Relaxed structures: I41/amd ZrSiO4(100) on C2/m Gd3BiO3(001)

2 cells of ZrSiO4(100) on 3 of Gd3BiO3(001), with [011] along [1-30]; the film is strained by −0.1% and −1.5% in the plane and +0.7% along its normal. The learned potential PET-MAD placed the film on the substrate, for up to three pairs of terminations. DFT then relaxed up to 6 Å on each side of the interface, with the rest of the substrate held and the rest of the film rigid, and the same atoms of each slab alone.

The strained slab of I41/amd ZrSiO4(100) alone (96 O, 24 Si and 24 Zr atoms), relaxed in r2SCAN+rVV10:
144
Lattice="5.902 6.5978 0 -5.902 6.5978 0 0 0 32" pbc="T T F"
O -1.129 2.285 6.513
O -2.13 5.584 6.513
O 3.772 5.584 6.513
O -1.129 8.883 6.513
O 2.444 3.472 7.566
O 0.2 4.397 7.567
Si -0.932 5.584 7.58
Si 4.971 5.584 7.58
O -5.702 6.771 7.567
O 0.2 6.771 7.567
O -3.458 7.696 7.567
O 2.444 7.696 7.567
Si -2.327 8.883 7.58
Si 3.575 8.883 7.58
O 2.444 10.07 7.567
O 0.2 10.995 7.567
Zr 0.532 2.285 7.742
Zr -3.791 5.584 7.742
Zr 2.111 5.584 7.742
Zr 0.532 8.883 7.742
O -1.371 2.285 8.93
O -1.888 5.584 8.93
O 4.014 5.584 8.93
O -1.371 8.883 8.93
O 0.978 2.286 9.792
O -4.237 5.585 9.792
O 1.665 5.585 9.792
O 0.978 8.884 9.792
Zr -0.912 2.286 11.009
O -2.795 3.508 11.014
O 3.107 3.508 11.014
O -0.464 4.363 11.015
Zr -2.347 5.585 11.01
Si 0.594 5.585 11.014
Zr 3.555 5.585 11.01
O -0.465 6.806 11.013
O 5.437 6.806 11.013
O -2.794 7.663 11.013
O 3.108 7.663 11.013
Si -3.852 8.884 11.014
Zr -0.912 8.884 11.009
Si 2.05 8.884 11.014
O -0.464 10.961 11.015
Si 0.594 12.183 11.014
O 1.003 2.284 12.239
O -4.262 5.588 12.239
O 1.64 5.588 12.239
O 1.003 8.881 12.239
O -1.31 2.287 13.108
O -1.95 5.585 13.109
O 3.952 5.585 13.109
O -1.31 8.884 13.108
O 0.161 0.21 14.337
Zr 0.586 2.286 14.337
O 2.479 3.506 14.336
O 0.164 4.365 14.334
Zr -3.844 5.586 14.336
Si -0.897 5.585 14.336
Zr 2.058 5.586 14.336
O 0.161 6.808 14.337
O -3.422 7.664 14.339
O 2.48 7.664 14.339
Si -2.361 8.884 14.336
Zr 0.586 8.884 14.337
Si 3.541 8.884 14.336
O 2.479 10.103 14.336
O 0.164 10.963 14.334
Si -0.897 12.183 14.336
O -1.311 2.289 15.566
O -1.948 5.582 15.565
O 3.954 5.582 15.565
O -1.311 8.887 15.566
O 1.001 2.286 16.436
O -4.261 5.586 16.434
O 1.641 5.586 16.434
O 1.001 8.884 16.436
Zr -0.893 2.287 17.663
O -2.79 3.509 17.664
O 3.112 3.509 17.664
O -0.471 4.365 17.665
Zr -2.365 5.585 17.663
Si 0.59 5.586 17.663
Zr 3.537 5.585 17.663
O -0.472 6.805 17.662
O 5.43 6.804 17.662
O -2.787 7.664 17.661
O 3.115 7.664 17.661
Si -3.848 8.884 17.663
Zr -0.893 8.885 17.663
Si 2.054 8.884 17.663
O -0.471 10.963 17.665
Si 0.59 12.183 17.663
O 1.003 2.284 18.892
O -4.262 5.588 18.892
O 1.64 5.588 18.892
O 1.003 8.881 18.892
O -1.31 2.287 19.761
O -1.95 5.585 19.762
O 3.952 5.585 19.762
O -1.31 8.884 19.761
O 0.156 0.208 20.984
Zr 0.605 2.286 20.991
O 2.487 3.506 20.983
O 0.156 4.364 20.983
Zr -3.863 5.585 20.991
Si -0.902 5.584 20.987
Zr 2.039 5.585 20.991
O 0.155 6.806 20.984
O -3.415 7.663 20.984
O 2.487 7.663 20.984
Si -2.357 8.883 20.986
Zr 0.605 8.884 20.991
Si 3.545 8.883 20.986
O 2.487 10.104 20.983
O 0.156 10.962 20.983
Si -0.902 12.182 20.987
O -1.288 2.287 22.209
O -1.972 5.583 22.209
O 3.93 5.583 22.209
O -1.288 8.885 22.209
O 1.061 2.286 23.069
O -4.319 5.583 23.07
O 1.583 5.583 23.07
O 1.062 8.883 23.069
Zr -0.836 2.285 24.255
Zr -2.424 5.583 24.256
Zr 3.478 5.583 24.256
Zr -0.836 8.882 24.255
Si 2.018 2.284 24.422
O -2.755 3.474 24.437
O -0.505 4.394 24.438
Si 0.625 5.582 24.422
O -0.503 6.772 24.435
O 5.399 6.772 24.435
O -2.754 7.693 24.436
O 3.148 7.693 24.436
Si 2.018 8.882 24.422
O -2.755 10.072 24.437
O -0.505 10.992 24.438
Si 0.625 12.18 24.422
O 0.824 2.284 25.491
O -4.084 5.584 25.492
O 1.818 5.584 25.492
O 0.824 8.882 25.491
